Relaxed structures from a DFT study of Cl at the Σ9 (114)[1-10] symmetric tilt grain boundary in fcc Cu

They can include metastable forms and reference structures, such as a clean host or a free molecule. Learned potentials proposed many of the starting structures, and made any amorphous part.

A slab (1 Cl and 216 Cu atoms), relaxed in r2SCAN with the first 32 atoms held:
217
Lattice="10.1135 0 0 5.0567 10.727 0 0 0 35.8" pbc="T T F"
Cu 0.633 1.252 16.306
Cu 3.161 1.252 16.306
Cu 5.69 1.252 16.306
Cu 8.218 1.252 16.306
Cu 4.426 5.955 16.878
Cu 6.954 5.955 16.878
Cu 9.482 5.955 16.878
Cu 12.01 5.955 16.878
Cu 6.954 10.02 17.302
Cu 9.482 10.02 17.302
Cu 12.01 10.02 17.302
Cu 14.539 10.02 17.302
Cu 1.897 2.639 17.849
Cu 4.426 2.639 17.849
Cu 6.954 2.639 17.849
Cu 9.482 2.639 17.849
Cu 5.69 8.003 17.95
Cu 8.218 8.003 17.95
Cu 10.746 8.003 17.95
Cu 13.274 8.003 17.95
Cu 3.161 4.656 18.496
Cu 5.69 4.656 18.496
Cu 8.218 4.656 18.496
Cu 10.746 4.656 18.496
Cu 0.633 0.592 18.92
Cu 3.161 0.592 18.92
Cu 5.69 0.592 18.92
Cu 8.218 0.592 18.92
Cu 4.426 6.616 19.492
Cu 6.954 6.616 19.492
Cu 9.482 6.616 19.492
Cu 12.01 6.616 19.492
Cl 12.001 7.328 4.811
Cu 10.674 8.315 6.426
Cu 13.33 8.314 6.426
Cu 5.705 8.289 6.514
Cu 8.186 8.289 6.514
Cu 12.002 6.035 6.885
Cu 4.458 6.089 6.981
Cu 6.946 6.103 6.954
Cu 9.433 6.089 6.981
Cu 6.945 10.307 7.49
Cu 9.476 10.292 7.483
Cu 12.002 10.306 7.498
Cu 14.528 10.292 7.483
Cu 3.159 4.048 7.904
Cu 5.685 4.048 7.914
Cu 8.205 4.048 7.914
Cu 10.731 4.047 7.905
Cu 4.393 8.016 8.52
Cu 9.498 8.016 8.52
Cu 12.002 8.008 8.497
Cu 3.155 1.515 8.589
Cu 5.678 1.519 8.588
Cu 8.211 1.519 8.589
Cu 10.735 1.514 8.589
Cu 6.945 8.007 8.556
Cu 4.412 5.664 9.34
Cu 6.944 5.662 9.345
Cu 9.476 5.664 9.34
Cu 12.001 5.676 9.28
Cu 5.684 9.895 9.6
Cu 8.209 9.895 9.6
Cu 10.742 9.891 9.59
Cu 13.265 9.89 9.591
Cu 1.888 3.267 9.948
Cu 4.417 3.264 9.956
Cu 6.945 3.263 9.956
Cu 9.474 3.264 9.955
Cu 5.674 7.441 10.58
Cu 8.219 7.441 10.58
Cu 10.746 7.437 10.575
Cu 13.26 7.438 10.575
Cu 1.893 0.967 10.784
Cu 4.423 0.96 10.777
Cu 6.949 0.96 10.778
Cu 9.476 0.959 10.777
Cu 3.145 5.01 11.386
Cu 5.679 5.006 11.399
Cu 8.215 5.006 11.399
Cu 10.749 5.01 11.386
Cu 4.418 9.289 11.659
Cu 6.951 9.29 11.668
Cu 9.483 9.29 11.659
Cu 12.007 9.291 11.662
Cu 3.162 2.703 12.145
Cu 5.689 2.698 12.147
Cu 8.216 2.698 12.147
Cu 10.743 2.703 12.144
Cu 4.42 6.778 12.629
Cu 6.951 6.782 12.626
Cu 9.482 6.779 12.629
Cu 12.008 6.783 12.629
Cu 0.631 0.367 12.876
Cu 3.164 0.367 12.875
Cu 5.69 0.367 12.88
Cu 8.218 0.367 12.88
Cu 4.424 4.419 13.564
Cu 6.954 4.417 13.564
Cu 9.484 4.418 13.564
Cu 12.011 4.418 13.562
Cu 5.687 8.621 13.687
Cu 8.222 8.621 13.687
Cu 10.747 8.623 13.691
Cu 13.275 8.623 13.691
Cu 1.899 2.119 14.31
Cu 4.427 2.122 14.316
Cu 6.956 2.121 14.316
Cu 9.484 2.121 14.315
Cu 3.162 6.211 14.73
Cu 5.691 6.212 14.73
Cu 8.218 6.212 14.73
Cu 10.748 6.211 14.729
Cu 6.956 10.402 14.881
Cu 9.483 10.402 14.884
Cu 12.013 10.402 14.884
Cu 14.542 10.402 14.884
Cu 4.425 8.118 15.767
Cu 6.954 8.119 15.763
Cu 9.483 8.118 15.767
Cu 12.011 8.118 15.768
Cu 3.16 3.863 15.869
Cu 5.688 3.864 15.87
Cu 8.217 3.865 15.87
Cu 10.746 3.863 15.869
Cu 4.425 9.227 19.927
Cu 6.953 9.227 19.928
Cu 9.481 9.227 19.928
Cu 12.01 9.227 19.928
Cu 3.162 2.755 20.033
Cu 5.69 2.755 20.033
Cu 8.218 2.755 20.033
Cu 10.747 2.755 20.033
Cu 3.163 5.039 20.916
Cu 5.692 5.039 20.915
Cu 8.22 5.039 20.915
Cu 10.748 5.039 20.915
Cu 1.898 0.848 21.067
Cu 4.426 0.848 21.067
Cu 6.954 0.848 21.067
Cu 9.483 0.848 21.067
Cu 5.691 7.484 21.484
Cu 8.22 7.484 21.484
Cu 10.748 7.484 21.484
Cu 13.276 7.484 21.484
Cu 1.897 3.26 22.11
Cu 4.426 3.26 22.11
Cu 6.954 3.26 22.11
Cu 9.482 3.26 22.11
Cu 5.689 9.78 22.232
Cu 8.218 9.78 22.232
Cu 10.746 9.78 22.231
Cu 13.275 9.78 22.231
Cu 4.426 5.732 22.922
Cu 6.954 5.732 22.922
Cu 9.482 5.732 22.922
Cu 12.011 5.732 22.923
Cu 3.158 1.416 23.167
Cu 5.687 1.416 23.167
Cu 8.215 1.417 23.167
Cu 10.744 1.416 23.167
Cu 4.424 8.064 23.655
Cu 6.952 8.064 23.654
Cu 9.481 8.064 23.655
Cu 12.009 8.064 23.654
Cu 3.158 3.931 24.137
Cu 5.686 3.931 24.137
Cu 8.215 3.931 24.137
Cu 10.743 3.931 24.137
Cu 6.947 10.369 24.4
Cu 9.475 10.369 24.4
Cu 12.003 10.369 24.399
Cu 14.532 10.369 24.399
Cu 3.157 6.328 25.023
Cu 5.685 6.328 25.023
Cu 8.214 6.328 25.023
Cu 10.742 6.328 25.023
Cu 1.889 2.074 25.213
Cu 4.418 2.074 25.213
Cu 6.946 2.074 25.213
Cu 9.474 2.074 25.213
Cu 5.681 8.628 25.852
Cu 8.209 8.628 25.852
Cu 10.738 8.628 25.852
Cu 13.266 8.628 25.852
Cu 4.418 4.534 26.209
Cu 6.947 4.534 26.209
Cu 9.475 4.534 26.209
Cu 12.003 4.534 26.208
Cu 0.623 0.301 26.461
Cu 3.151 0.301 26.461
Cu 5.68 0.301 26.461
Cu 8.208 0.301 26.461
Cu 4.416 6.879 27.218
Cu 6.945 6.879 27.218
Cu 9.473 6.879 27.218
Cu 12.001 6.879 27.218
Cu 3.152 2.647 27.257
Cu 5.681 2.647 27.257
Cu 8.209 2.647 27.257
Cu 10.738 2.647 27.258
Cu 6.944 9.425 27.894
Cu 9.473 9.425 27.894
Cu 12.001 9.425 27.894
Cu 14.53 9.425 27.893
Cu 3.153 4.931 28.322
Cu 5.681 4.931 28.322
Cu 8.21 4.931 28.323
Cu 10.738 4.931 28.322
Cu 0.625 0.742 28.849
Cu 3.153 0.742 28.848
Cu 5.682 0.743 28.848
Cu 8.21 0.743 28.848
Cu 1.889 2.915 29.298
Cu 4.417 2.915 29.297
Cu 6.946 2.915 29.297
Cu 9.474 2.915 29.298

A slab (1 Cl and 216 Cu atoms), relaxed in r2SCAN with the first 32 atoms held:
217
Lattice="10.1135 0 0 5.0567 10.727 0 0 0 35.8" pbc="T T F"
Cu 0.633 1.252 16.306
Cu 3.161 1.252 16.306
Cu 5.69 1.252 16.306
Cu 8.218 1.252 16.306
Cu 4.426 5.955 16.878
Cu 6.954 5.955 16.878
Cu 9.482 5.955 16.878
Cu 12.01 5.955 16.878
Cu 6.954 10.02 17.302
Cu 9.482 10.02 17.302
Cu 12.01 10.02 17.302
Cu 14.539 10.02 17.302
Cu 1.897 2.639 17.849
Cu 4.426 2.639 17.849
Cu 6.954 2.639 17.849
Cu 9.482 2.639 17.849
Cu 5.69 8.003 17.95
Cu 8.218 8.003 17.95
Cu 10.746 8.003 17.95
Cu 13.274 8.003 17.95
Cu 3.161 4.656 18.496
Cu 5.69 4.656 18.496
Cu 8.218 4.656 18.496
Cu 10.746 4.656 18.496
Cu 0.633 0.592 18.92
Cu 3.161 0.592 18.92
Cu 5.69 0.592 18.92
Cu 8.218 0.592 18.92
Cu 4.426 6.616 19.492
Cu 6.954 6.616 19.492
Cu 9.482 6.616 19.492
Cu 12.01 6.616 19.492
Cu 5.681 8.278 6.501
Cu 8.21 8.278 6.501
Cu 10.738 8.278 6.501
Cu 13.266 8.278 6.5
Cu 4.418 6.105 6.95
Cu 6.946 6.105 6.95
Cu 9.474 6.106 6.951
Cu 12.003 6.105 6.95
Cu 6.945 10.294 7.476
Cu 9.474 10.295 7.476
Cu 12.002 10.294 7.476
Cu 14.53 10.294 7.476
Cu 3.152 4.061 7.904
Cu 5.681 4.061 7.904
Cu 8.209 4.061 7.905
Cu 10.738 4.061 7.904
Cu 4.417 8.009 8.541
Cu 6.945 8.01 8.541
Cu 9.474 8.01 8.541
Cu 12.002 8.009 8.541
Cu 3.152 1.515 8.58
Cu 5.681 1.515 8.581
Cu 8.209 1.515 8.581
Cu 10.737 1.515 8.581
Cu 4.416 5.664 9.338
Cu 6.944 5.664 9.338
Cu 9.473 5.664 9.338
Cu 12.001 5.664 9.338
Cu 5.683 9.897 9.59
Cu 8.211 9.897 9.59
Cu 10.74 9.898 9.59
Cu 13.268 9.897 9.59
Cu 1.889 3.264 9.946
Cu 4.417 3.265 9.947
Cu 6.945 3.264 9.947
Cu 9.474 3.264 9.946
Cu 5.682 7.438 10.585
Cu 8.21 7.438 10.585
Cu 10.739 7.438 10.586
Cu 13.267 7.438 10.585
Cu 1.893 0.964 10.775
Cu 4.421 0.964 10.775
Cu 6.95 0.964 10.776
Cu 9.478 0.964 10.775
Cu 3.154 5.005 11.399
Cu 5.683 5.005 11.399
Cu 8.211 5.005 11.399
Cu 10.74 5.005 11.4
Cu 4.422 9.294 11.661
Cu 6.951 9.294 11.661
Cu 9.479 9.294 11.661
Cu 12.007 9.294 11.662
Cu 3.16 2.7 12.144
Cu 5.688 2.7 12.144
Cu 8.217 2.7 12.144
Cu 10.745 2.7 12.144
Cu 4.423 6.779 12.631
Cu 6.951 6.779 12.631
Cu 9.479 6.78 12.631
Cu 12.008 6.78 12.631
Cu 0.633 0.368 12.876
Cu 3.161 0.368 12.876
Cu 5.69 0.368 12.876
Cu 8.219 0.368 12.876
Cu 4.425 4.416 13.567
Cu 6.954 4.416 13.567
Cu 9.482 4.417 13.568
Cu 12.011 4.417 13.568
Cu 5.69 8.623 13.688
Cu 8.218 8.623 13.688
Cu 10.747 8.623 13.689
Cu 13.275 8.623 13.689
Cu 1.899 2.12 14.314
Cu 4.427 2.12 14.314
Cu 6.956 2.12 14.314
Cu 9.484 2.12 14.314
Cu 3.162 6.211 14.732
Cu 5.69 6.211 14.731
Cu 8.218 6.211 14.731
Cu 10.747 6.211 14.731
Cu 6.956 10.402 14.882
Cu 9.484 10.402 14.883
Cu 12.012 10.402 14.882
Cu 14.541 10.402 14.882
Cu 4.426 8.119 15.766
Cu 6.954 8.119 15.766
Cu 9.482 8.118 15.766
Cu 12.011 8.118 15.766
Cu 3.161 3.864 15.871
Cu 5.689 3.863 15.87
Cu 8.217 3.863 15.871
Cu 10.746 3.863 15.871
Cu 4.424 9.227 19.929
Cu 6.953 9.228 19.929
Cu 9.481 9.227 19.926
Cu 12.01 9.227 19.926
Cu 3.163 2.755 20.033
Cu 5.69 2.755 20.036
Cu 8.218 2.755 20.033
Cu 10.747 2.756 20.032
Cu 3.163 5.038 20.914
Cu 5.692 5.037 20.915
Cu 8.22 5.038 20.915
Cu 10.748 5.039 20.915
Cu 1.898 0.849 21.068
Cu 4.427 0.848 21.068
Cu 6.954 0.849 21.069
Cu 9.483 0.849 21.068
Cu 5.692 7.482 21.484
Cu 8.22 7.483 21.483
Cu 10.748 7.484 21.483
Cu 13.276 7.483 21.483
Cu 1.897 3.26 22.11
Cu 4.423 3.261 22.114
Cu 6.957 3.261 22.115
Cu 9.484 3.26 22.11
Cu 5.69 9.78 22.229
Cu 8.219 9.781 22.231
Cu 10.747 9.78 22.227
Cu 13.274 9.781 22.231
Cu 4.426 5.728 22.92
Cu 6.955 5.728 22.92
Cu 9.483 5.731 22.92
Cu 12.011 5.731 22.92
Cu 3.158 1.418 23.167
Cu 5.687 1.421 23.174
Cu 8.216 1.418 23.167
Cu 10.744 1.42 23.17
Cu 4.424 8.061 23.651
Cu 6.952 8.062 23.651
Cu 9.48 8.063 23.652
Cu 12.01 8.063 23.652
Cu 3.149 3.932 24.145
Cu 5.686 3.924 24.136
Cu 8.224 3.932 24.146
Cu 10.743 3.933 24.142
Cu 6.947 10.37 24.394
Cu 9.478 10.37 24.394
Cu 12.002 10.37 24.394
Cu 14.533 10.369 24.395
Cu 3.155 6.321 25.019
Cu 5.686 6.321 25.017
Cu 8.216 6.321 25.019
Cu 10.742 6.326 25.016
Cu 1.886 2.079 25.22
Cu 4.408 2.076 25.222
Cu 6.957 2.076 25.222
Cu 9.478 2.079 25.219
Cu 5.681 8.626 25.842
Cu 8.21 8.626 25.843
Cu 10.738 8.629 25.843
Cu 13.266 8.625 25.843
Cu 4.416 4.52 26.201
Cu 6.949 4.52 26.201
Cu 9.49 4.534 26.239
Cu 11.989 4.533 26.239
Cu 0.624 0.3 26.451
Cu 3.152 0.297 26.451
Cu 5.68 0.301 26.457
Cu 8.209 0.297 26.451
Cu 5.681 2.638 27.247
Cu 4.421 6.878 27.204
Cu 6.941 6.878 27.203
Cu 9.471 6.886 27.207
Cu 12.004 6.886 27.207
Cu 3.124 2.641 27.288
Cu 8.238 2.641 27.287
Cu 10.738 2.647 27.297
Cu 6.948 9.414 27.883
Cu 9.473 9.424 27.886
Cu 12.003 9.424 27.886
Cu 14.528 9.414 27.883
Cu 3.186 4.941 28.299
Cu 5.682 4.925 28.315
Cu 8.178 4.941 28.298
Cu 10.739 4.984 28.369
Cu 0.626 0.714 28.825
Cu 3.151 0.736 28.84
Cu 5.682 0.723 28.844
Cu 8.214 0.736 28.84
Cu 4.44 2.9 29.291
Cu 6.924 2.9 29.291
Cu 1.949 2.896 29.388
Cu 9.414 2.897 29.388
Cl 10.738 4.215 30.742

A slab (1 Cl and 216 Cu atoms), relaxed in r2SCAN with the first 32 atoms held:
217
Lattice="10.1135 0 0 5.0567 10.727 0 0 0 35.8" pbc="T T F"
Cu 0.633 1.252 16.306
Cu 3.161 1.252 16.306
Cu 5.69 1.252 16.306
Cu 8.218 1.252 16.306
Cu 4.426 5.955 16.878
Cu 6.954 5.955 16.878
Cu 9.482 5.955 16.878
Cu 12.01 5.955 16.878
Cu 6.954 10.02 17.302
Cu 9.482 10.02 17.302
Cu 12.01 10.02 17.302
Cu 14.539 10.02 17.302
Cu 1.897 2.639 17.849
Cu 4.426 2.639 17.849
Cu 6.954 2.639 17.849
Cu 9.482 2.639 17.849
Cu 5.69 8.003 17.95
Cu 8.218 8.003 17.95
Cu 10.746 8.003 17.95
Cu 13.274 8.003 17.95
Cu 3.161 4.656 18.496
Cu 5.69 4.656 18.496
Cu 8.218 4.656 18.496
Cu 10.746 4.656 18.496
Cu 0.633 0.592 18.92
Cu 3.161 0.592 18.92
Cu 5.69 0.592 18.92
Cu 8.218 0.592 18.92
Cu 4.426 6.616 19.492
Cu 6.954 6.616 19.492
Cu 9.482 6.616 19.492
Cu 12.01 6.616 19.492
Cu 5.681 8.279 6.501
Cu 8.21 8.279 6.502
Cu 10.738 8.279 6.501
Cu 13.266 8.279 6.501
Cu 4.417 6.106 6.95
Cu 6.946 6.106 6.951
Cu 9.474 6.106 6.951
Cu 12.003 6.106 6.95
Cu 6.945 10.295 7.477
Cu 9.474 10.296 7.476
Cu 12.002 10.295 7.476
Cu 14.53 10.295 7.477
Cu 3.152 4.062 7.905
Cu 5.681 4.062 7.905
Cu 8.209 4.062 7.905
Cu 10.737 4.062 7.904
Cu 4.417 8.01 8.541
Cu 6.945 8.011 8.541
Cu 9.474 8.011 8.541
Cu 12.002 8.01 8.541
Cu 3.152 1.516 8.58
Cu 5.681 1.516 8.581
Cu 8.208 1.516 8.581
Cu 10.737 1.516 8.581
Cu 4.415 5.665 9.338
Cu 6.944 5.665 9.338
Cu 9.473 5.665 9.338
Cu 12 5.665 9.338
Cu 5.683 9.898 9.59
Cu 8.211 9.898 9.59
Cu 10.739 9.898 9.59
Cu 13.267 9.898 9.59
Cu 1.888 3.265 9.946
Cu 4.417 3.265 9.947
Cu 6.945 3.265 9.947
Cu 9.474 3.265 9.946
Cu 5.682 7.438 10.586
Cu 8.21 7.438 10.585
Cu 10.739 7.438 10.586
Cu 13.267 7.438 10.585
Cu 1.893 0.965 10.775
Cu 4.421 0.965 10.776
Cu 6.949 0.965 10.776
Cu 9.478 0.965 10.776
Cu 3.154 5.006 11.399
Cu 5.683 5.006 11.399
Cu 8.211 5.006 11.399
Cu 10.74 5.006 11.4
Cu 4.422 9.294 11.661
Cu 6.951 9.294 11.661
Cu 9.479 9.295 11.662
Cu 12.007 9.295 11.662
Cu 3.159 2.701 12.144
Cu 5.688 2.701 12.144
Cu 8.217 2.701 12.144
Cu 10.745 2.701 12.144
Cu 4.423 6.78 12.631
Cu 6.951 6.78 12.631
Cu 9.479 6.78 12.632
Cu 12.008 6.78 12.632
Cu 0.633 0.369 12.876
Cu 3.162 0.369 12.877
Cu 5.69 0.369 12.877
Cu 8.218 0.369 12.877
Cu 4.425 4.417 13.567
Cu 6.954 4.417 13.567
Cu 9.482 4.417 13.568
Cu 12.011 4.417 13.568
Cu 5.69 8.623 13.688
Cu 8.218 8.623 13.689
Cu 10.747 8.623 13.689
Cu 13.275 8.623 13.689
Cu 1.899 2.12 14.315
Cu 4.427 2.12 14.314
Cu 6.956 2.12 14.314
Cu 9.484 2.12 14.315
Cu 3.162 6.211 14.731
Cu 5.69 6.211 14.731
Cu 8.218 6.211 14.731
Cu 10.747 6.211 14.731
Cu 6.955 10.402 14.882
Cu 9.484 10.402 14.883
Cu 12.012 10.402 14.883
Cu 14.541 10.402 14.882
Cu 4.426 8.119 15.766
Cu 6.954 8.119 15.766
Cu 9.482 8.119 15.766
Cu 12.011 8.118 15.766
Cu 3.161 3.864 15.871
Cu 5.689 3.863 15.869
Cu 8.217 3.863 15.87
Cu 10.746 3.864 15.871
Cu 4.425 9.228 19.929
Cu 6.953 9.228 19.93
Cu 9.481 9.228 19.928
Cu 12.01 9.229 19.928
Cu 3.162 2.755 20.032
Cu 5.691 2.755 20.035
Cu 8.218 2.755 20.032
Cu 10.747 2.755 20.031
Cu 3.164 5.039 20.913
Cu 5.692 5.038 20.914
Cu 8.219 5.038 20.914
Cu 10.749 5.039 20.914
Cu 1.898 0.849 21.069
Cu 4.428 0.849 21.07
Cu 6.953 0.85 21.07
Cu 9.483 0.849 21.069
Cu 5.692 7.483 21.484
Cu 8.22 7.484 21.483
Cu 10.748 7.485 21.483
Cu 13.277 7.484 21.483
Cu 1.897 3.259 22.108
Cu 4.424 3.259 22.111
Cu 6.957 3.26 22.112
Cu 9.483 3.26 22.108
Cu 5.69 9.781 22.233
Cu 8.219 9.782 22.233
Cu 10.746 9.782 22.232
Cu 13.275 9.782 22.233
Cu 4.426 5.728 22.92
Cu 6.954 5.728 22.921
Cu 9.482 5.732 22.918
Cu 12.012 5.732 22.917
Cu 3.159 1.419 23.171
Cu 5.687 1.423 23.18
Cu 8.215 1.419 23.17
Cu 10.744 1.42 23.172
Cu 4.424 8.061 23.651
Cu 6.953 8.061 23.652
Cu 9.48 8.063 23.652
Cu 12.01 8.063 23.652
Cu 3.154 3.928 24.139
Cu 5.686 3.922 24.135
Cu 8.218 3.928 24.139
Cu 10.743 3.93 24.136
Cu 6.947 10.37 24.399
Cu 9.476 10.371 24.399
Cu 12.003 10.371 24.399
Cu 14.533 10.37 24.399
Cu 3.157 6.321 25.02
Cu 5.686 6.319 25.018
Cu 8.214 6.321 25.02
Cu 10.742 6.323 25.017
Cu 1.887 2.08 25.223
Cu 4.407 2.08 25.233
Cu 6.958 2.079 25.233
Cu 9.478 2.08 25.223
Cu 5.681 8.624 25.843
Cu 8.21 8.626 25.844
Cu 10.738 8.626 25.843
Cu 13.266 8.626 25.844
Cu 4.418 4.518 26.206
Cu 6.947 4.518 26.205
Cu 9.477 4.523 26.212
Cu 12.002 4.523 26.212
Cu 0.624 0.301 26.454
Cu 3.15 0.299 26.459
Cu 5.68 0.298 26.459
Cu 8.211 0.3 26.459
Cu 4.419 6.874 27.206
Cu 6.943 6.874 27.206
Cu 9.469 6.883 27.208
Cu 12.006 6.883 27.207
Cu 3.112 2.644 27.307
Cu 5.681 2.637 27.257
Cu 8.251 2.644 27.307
Cu 10.738 2.647 27.309
Cu 6.949 9.409 27.885
Cu 9.476 9.416 27.887
Cu 12 9.416 27.886
Cu 14.527 9.409 27.885
Cu 3.16 4.936 28.309
Cu 5.682 4.93 28.316
Cu 8.203 4.935 28.309
Cu 10.739 4.959 28.288
Cu 0.626 0.693 28.816
Cu 3.166 0.724 28.838
Cu 5.682 0.727 28.849
Cu 8.199 0.724 28.839
Cu 4.438 2.909 29.297
Cu 6.926 2.91 29.298
Cu 1.941 2.92 29.412
Cu 9.422 2.921 29.412
Cl 10.74 3.187 31.211

A slab (1 Cl and 215 Cu atoms), relaxed in r2SCAN with the first 32 atoms held:
216
Lattice="10.1135 0 0 5.0567 10.727 0 0 0 35.8" pbc="T T F"
Cu 0.633 1.252 16.306
Cu 3.161 1.252 16.306
Cu 5.69 1.252 16.306
Cu 8.218 1.252 16.306
Cu 4.426 5.955 16.878
Cu 6.954 5.955 16.878
Cu 9.482 5.955 16.878
Cu 12.01 5.955 16.878
Cu 6.954 10.02 17.302
Cu 9.482 10.02 17.302
Cu 12.01 10.02 17.302
Cu 14.539 10.02 17.302
Cu 1.897 2.639 17.849
Cu 4.426 2.639 17.849
Cu 6.954 2.639 17.849
Cu 9.482 2.639 17.849
Cu 5.69 8.003 17.95
Cu 8.218 8.003 17.95
Cu 10.746 8.003 17.95
Cu 13.274 8.003 17.95
Cu 3.161 4.656 18.496
Cu 5.69 4.656 18.496
Cu 8.218 4.656 18.496
Cu 10.746 4.656 18.496
Cu 0.633 0.592 18.92
Cu 3.161 0.592 18.92
Cu 5.69 0.592 18.92
Cu 8.218 0.592 18.92
Cu 4.426 6.616 19.492
Cu 6.954 6.616 19.492
Cu 9.482 6.616 19.492
Cu 12.01 6.616 19.492
Cu 5.681 8.277 6.501
Cu 8.209 8.278 6.501
Cu 10.738 8.278 6.501
Cu 13.266 8.277 6.501
Cu 4.417 6.105 6.95
Cu 6.945 6.106 6.95
Cu 9.474 6.105 6.951
Cu 12.002 6.105 6.95
Cu 6.945 10.294 7.476
Cu 9.473 10.294 7.476
Cu 12.002 10.294 7.476
Cu 14.53 10.294 7.476
Cu 3.152 4.061 7.905
Cu 5.68 4.061 7.904
Cu 8.209 4.061 7.904
Cu 10.737 4.061 7.905
Cu 4.416 8.009 8.541
Cu 6.945 8.009 8.541
Cu 9.473 8.01 8.541
Cu 12.001 8.009 8.541
Cu 3.152 1.515 8.581
Cu 5.68 1.515 8.58
Cu 8.209 1.515 8.58
Cu 10.737 1.515 8.581
Cu 4.415 5.664 9.337
Cu 6.943 5.664 9.337
Cu 9.472 5.664 9.338
Cu 12 5.664 9.338
Cu 5.683 9.897 9.59
Cu 8.21 9.897 9.59
Cu 10.739 9.897 9.59
Cu 13.267 9.897 9.59
Cu 1.888 3.264 9.947
Cu 4.417 3.264 9.946
Cu 6.945 3.264 9.946
Cu 9.473 3.264 9.946
Cu 5.681 7.438 10.585
Cu 8.21 7.437 10.585
Cu 10.738 7.437 10.585
Cu 13.266 7.437 10.585
Cu 1.893 0.964 10.776
Cu 4.421 0.964 10.775
Cu 6.949 0.964 10.775
Cu 9.478 0.964 10.775
Cu 3.154 5.005 11.399
Cu 5.682 5.005 11.399
Cu 8.211 5.005 11.399
Cu 10.739 5.005 11.399
Cu 4.421 9.294 11.661
Cu 6.95 9.294 11.662
Cu 9.478 9.294 11.661
Cu 12.007 9.294 11.661
Cu 3.16 2.7 12.144
Cu 5.688 2.7 12.144
Cu 8.216 2.7 12.144
Cu 10.744 2.7 12.144
Cu 4.422 6.78 12.631
Cu 6.95 6.78 12.631
Cu 9.479 6.779 12.631
Cu 12.007 6.779 12.632
Cu 0.633 0.368 12.876
Cu 3.162 0.368 12.876
Cu 5.689 0.369 12.876
Cu 8.218 0.369 12.876
Cu 4.425 4.417 13.568
Cu 6.954 4.417 13.568
Cu 9.481 4.417 13.569
Cu 12.01 4.416 13.568
Cu 5.69 8.623 13.689
Cu 8.218 8.623 13.689
Cu 10.746 8.623 13.688
Cu 13.275 8.623 13.689
Cu 1.899 2.119 14.314
Cu 4.427 2.12 14.315
Cu 6.955 2.12 14.315
Cu 9.484 2.12 14.315
Cu 3.162 6.211 14.731
Cu 5.69 6.212 14.731
Cu 8.218 6.212 14.731
Cu 10.747 6.211 14.731
Cu 6.955 10.402 14.882
Cu 9.484 10.403 14.883
Cu 12.012 10.403 14.882
Cu 14.541 10.402 14.883
Cu 4.425 8.118 15.766
Cu 6.954 8.119 15.767
Cu 9.483 8.119 15.767
Cu 12.01 8.119 15.766
Cu 3.159 3.863 15.871
Cu 5.688 3.864 15.872
Cu 8.217 3.863 15.873
Cu 10.745 3.863 15.871
Cu 4.425 9.228 19.927
Cu 6.954 9.227 19.925
Cu 9.482 9.226 19.928
Cu 12.01 9.226 19.925
Cu 3.161 2.756 20.034
Cu 5.691 2.756 20.034
Cu 8.221 2.756 20.035
Cu 10.749 2.756 20.034
Cu 3.163 5.042 20.916
Cu 5.692 5.039 20.917
Cu 8.219 5.039 20.917
Cu 10.748 5.042 20.916
Cu 1.898 0.85 21.066
Cu 4.426 0.848 21.068
Cu 6.955 0.846 21.063
Cu 9.484 0.849 21.067
Cu 5.693 7.483 21.483
Cu 8.219 7.483 21.484
Cu 10.75 7.483 21.484
Cu 13.276 7.483 21.483
Cu 1.898 3.269 22.115
Cu 4.423 3.262 22.112
Cu 6.954 3.26 22.113
Cu 9.485 3.262 22.113
Cu 5.69 9.78 22.227
Cu 8.216 9.78 22.228
Cu 10.748 9.778 22.228
Cu 13.273 9.778 22.228
Cu 4.425 5.731 22.92
Cu 6.953 5.727 22.926
Cu 9.482 5.731 22.921
Cu 12.01 5.732 22.928
Cu 3.155 1.422 23.166
Cu 5.687 1.416 23.162
Cu 8.214 1.417 23.162
Cu 10.747 1.422 23.166
Cu 4.421 8.061 23.648
Cu 9.483 8.061 23.648
Cu 6.952 8.059 23.655
Cu 12.008 8.059 23.663
Cu 3.16 3.938 24.146
Cu 5.681 3.928 24.143
Cu 8.221 3.929 24.143
Cu 10.741 3.939 24.147
Cu 6.947 10.366 24.394
Cu 9.472 10.372 24.384
Cu 12.004 10.37 24.391
Cu 14.537 10.373 24.384
Cu 3.148 6.331 25.038
Cu 5.681 6.322 25.02
Cu 8.219 6.322 25.019
Cu 10.752 6.332 25.038
Cu 1.89 2.082 25.211
Cu 4.42 2.071 25.212
Cu 6.947 2.07 25.209
Cu 9.474 2.071 25.212
Cu 5.679 8.634 25.839
Cu 8.213 8.634 25.839
Cu 10.743 8.63 25.835
Cu 13.263 8.63 25.835
Cu 4.401 4.545 26.232
Cu 6.948 4.523 26.197
Cu 9.496 4.545 26.231
Cu 12.005 4.548 26.221
Cu 0.63 0.318 26.45
Cu 3.148 0.317 26.45
Cu 5.679 0.292 26.453
Cu 8.212 0.292 26.453
Cu 4.446 6.888 27.173
Cu 6.947 6.872 27.212
Cu 9.447 6.888 27.173
Cu 5.684 2.636 27.252
Cu 8.21 2.635 27.252
Cu 3.152 2.67 27.265
Cu 10.742 2.67 27.265
Cu 6.946 9.422 27.876
Cu 9.468 9.431 27.866
Cu 12.003 9.441 27.887
Cu 14.538 9.432 27.866
Cu 5.697 4.907 28.315
Cu 8.197 4.906 28.314
Cu 3.189 4.914 28.393
Cu 10.705 4.914 28.394
Cu 0.622 0.719 28.84
Cu 3.158 0.719 28.84
Cu 5.683 0.718 28.847
Cu 8.21 0.718 28.847
Cu 1.89 2.821 29.32
Cu 4.431 2.866 29.299
Cu 6.947 2.885 29.298
Cu 9.463 2.866 29.299
Cl 12.004 6.469 29.435
